Relaxed crystal structures

La4OsI5 (C2/m), relaxed in r2SCAN:
{"group": "C2/m", "cell": {"a": 19.753, "b": 4.434, "c": 9.416, "beta": 104.05}, "sites": [["La", "4i", 0.1384, 0, 0.0728], ["La", "4i", 0.5005, 0, 0.2142], ["Os", "2a", 0, 0, 0], ["I", "2c", 0, 0, 0.5], ["I", "4i", 0.327, 0, 0.1682], ["I", "4i", 0.3297, 0, 0.6587]]}

La8I7 (P-6m2), relaxed in r2SCAN:
{"group": "P-6m2", "cell": {"a": 7.909, "c": 9.74}, "sites": [["La", "6n", 0.1656, 0.8344, 0.2466], ["La", "2i", "2/3", "1/3", 0.25], ["I", "3j", 0.4994, 0.5006, 0], ["I", "3k", 0.8339, 0.1661, 0.5], ["I", "1d", "1/3", "2/3", 0.5]]}

La2TeI2 (R-3m), relaxed in r2SCAN:
{"group": "R-3m", "cell": {"a": 4.559, "c": 33.653}, "sites": [["Te", "3a", 0, 0, 0], ["La", "6c", 0, 0, 0.3858], ["I", "6c", 0, 0, 0.2207]]}

La4Te3I (C2/m), relaxed in r2SCAN:
{"group": "C2/m", "cell": {"a": 7.828, "b": 4.52, "c": 33.645, "beta": 94.12}, "sites": [["La", "4i", 0.0972, 0, 0.2754], ["La", "4i", 0.2023, 0, 0.6155], ["La", "4i", 0.3073, 0, 0.9542], ["La", "4i", 0.3948, 0, 0.1588], ["Te", "4i", 0.0439, 0, 0.1021], ["Te", "4i", 0.2542, 0, 0.7834], ["Te", "4i", 0.4477, 0, 0.3307], ["I", "4i", 0.1497, 0, 0.4453]]}

La8Te3I8 (R-3m), relaxed in r2SCAN:
{"group": "R-3m", "cell": {"a": 9.004, "c": 33.599}, "sites": [["Te", "9e", 0.5, 0, 0], ["La", "18h", 0.8386, 0.1614, 0.0507], ["La", "6c", 0, 0, 0.3866], ["I", "18h", 0.1646, 0.8354, 0.1137], ["I", "6c", 0, 0, 0.2255]]}

La5Pb3I (P63/mcm), relaxed in r2SCAN:
{"group": "P6_3/mcm", "cell": {"a": 9.863, "c": 7.207}, "sites": [["La", "4d", "1/3", "2/3", 0], ["La", "6g", 0.2769, 0, 0.25], ["Pb", "6g", 0.6157, 0, 0.25], ["I", "2b", 0, 0, 0]]}

La10Pb5I2 (Cm), relaxed in r2SCAN:
{"group": "Cm", "cell": {"a": 9.754, "b": 17.158, "c": 6.932, "beta": 89.7}, "sites": [["La", "2a", 0.263, 0, 0.27], ["La", "4b", 0.8692, 0.1381, 0.2664], ["La", "2a", 0.7363, 0, 0.7217], ["La", "4b", 0.1356, 0.1351, 0.7392], ["La", "4b", -0.0024, 0.3296, -0.0013], ["La", "4b", -0.0017, 0.33, 0.5052], ["I", "2a", -0.0057, 0, 0.0023], ["I", "2a", 0.6169, 0, 0.2557], ["Pb", "4b", 0.6922, 0.3097, 0.2518], ["Pb", "2a", 0.3859, 0, 0.7566], ["Pb", "4b", 0.3079, 0.3105, 0.7521]]}

La10Bi5I2 (Cm), relaxed in r2SCAN:
{"group": "Cm", "cell": {"a": 9.8, "b": 17.123, "c": 6.765, "beta": 89.86}, "sites": [["La", "2a", 0.27, 0, 0.269], ["La", "4b", 0.8623, 0.1378, 0.268], ["La", "2a", 0.7288, 0, 0.7277], ["La", "4b", 0.1351, 0.1372, 0.7409], ["La", "4b", 0.9986, 0.3324, 0.0019], ["La", "4b", 0.9986, 0.3329, 0.505], ["I", "2a", 0.9948, 0, 0.0038], ["I", "2a", 0.6165, 0, 0.254], ["Bi", "4b", 0.6881, 0.3107, 0.2526], ["Bi", "2a", 0.3805, 0, 0.7572], ["Bi", "4b", 0.3098, 0.31, 0.7556]]}

La10Pb3I4 (P31m), relaxed in r2SCAN:
{"group": "P31m", "cell": {"a": 9.811, "c": 6.743}, "sites": [["La", "3c", 0.2773, 0, 0.268], ["La", "3c", 0.7289, 0, 0.7317], ["La", "2b", "1/3", "2/3", 0.9956], ["La", "2b", "1/3", "2/3", 0.5085], ["I", "1a", 0, 0, 0.007], ["I", "3c", 0.6216, 0, 0.2534], ["Pb", "3c", 0.3804, 0, 0.7562]]}

La10Tl3I4 (P31m), relaxed in r2SCAN:
{"group": "P31m", "cell": {"a": 9.816, "c": 6.717}, "sites": [["La", "3c", 0.2766, 0, 0.268], ["La", "3c", 0.7255, 0, 0.7402], ["La", "2b", "1/3", "2/3", 1.0028], ["La", "2b", "1/3", "2/3", 0.5055], ["I", "1a", 0, 0, 0.007], ["I", "3c", 0.6215, 0, 0.2554], ["Tl", "3c", 0.3771, 0, 0.7562]]}
